Relaxed crystal structures

KAu2 (P63/mmc), relaxed in PBE:
{"group": "P6_3/mmc", "cell": {"a": 5.748, "c": 9.943}, "sites": [["K", "4f", "1/3", "2/3", 0.0611], ["Au", "2a", 0, 0, 0], ["Au", "6h", 0.8331, 0.6662, 0.25]]}

K2Au3Tl (Pmma), relaxed in PBE:
{"group": "Pmma", "cell": {"a": 5.701, "b": 6.772, "c": 9.224}, "sites": [["K", "2f", 0.25, 0.5, 0.869], ["K", "2e", 0.25, 0, 0.6386], ["Au", "2a", 0, 0, 0], ["Au", "4k", 0.25, 0.2117, 0.215], ["Tl", "2f", 0.25, 0.5, 0.4303]]}

KAuSe (Cmcm), relaxed in PBE:
{"group": "Cmcm", "cell": {"a": 6.6, "b": 8.127, "c": 7.257}, "sites": [["K", "4c", 0, 0.6359, 0.25], ["Au", "4a", 0, 0, 0], ["Se", "4c", 0, 0.2027, 0.25]]}

K2Au2TeSe (Pmmn), relaxed in PBE:
{"group": "Pmmn", "origin": 2, "cell": {"a": 4.606, "b": 9.918, "c": 8.068}, "sites": [["K", "4e", 0.25, 0.0019, 0.7597], ["Au", "2a", 0.25, 0.25, 0.0771], ["Te", "2a", 0.25, 0.25, 0.4154], ["Au", "2b", 0.75, 0.25, 0.5979], ["Se", "2b", 0.75, 0.25, 0.918]]}

KAuTe (P-6m2), relaxed in PBE:
{"group": "P-6m2", "cell": {"a": 4.745, "c": 5.089}, "sites": [["K", "1a", 0, 0, 0], ["Au", "1d", "1/3", "2/3", 0.5], ["Te", "1f", "2/3", "1/3", 0.5]]}

KAuTe (Pmc21), relaxed in PBE:
{"group": "Pmc2_1", "cell": {"a": 10.458, "b": 4.861, "c": 8.234}, "sites": [["K", "4c", 0.2405, 0.2225, 0], ["Au", "2a", 0, 0.2485, 0.3301], ["Te", "2a", 0, 0.2533, 0.6699], ["Au", "2b", 0.5, -0.0195, 0.2247], ["Te", "2b", 0.5, 0.3291, 0.4653]]}

K2Au2TeSe (P-62m), relaxed in PBE:
{"group": "P-62m", "cell": {"a": 8.191, "c": 10.067}, "sites": [["K", "2e", 0, 0, 0.2241], ["K", "4h", "1/3", "2/3", 0.2704], ["Au", "3f", 0.3295, 0, 0], ["Te", "3f", 0.6616, 0, 0], ["Au", "3g", 0.7744, 0, 0.5], ["Se", "3g", 0.3462, 0, 0.5]]}

K2Au2TeS (P-62m), relaxed in PBE:
{"group": "P-62m", "cell": {"a": 8.158, "c": 9.948}, "sites": [["K", "2e", 0, 0, 0.2204], ["K", "4h", "1/3", "2/3", 0.2815], ["Au", "3f", 0.3287, 0, 0], ["Te", "3f", 0.6603, 0, 0], ["Au", "3g", 0.7821, 0, 0.5], ["S", "3g", 0.3308, 0, 0.5]]}

K4Au7Ge2 (R-3m), relaxed in PBE:
{"group": "R-3m", "cell": {"a": 6.618, "c": 28.272}, "sites": [["K", "6c", 0, 0, 0.1897], ["K", "6c", 0, 0, 0.3179], ["Au", "3a", 0, 0, 0], ["Au", "18h", 0.142, -0.142, 0.0808], ["Ge", "6c", 0, 0, 0.4544]]}
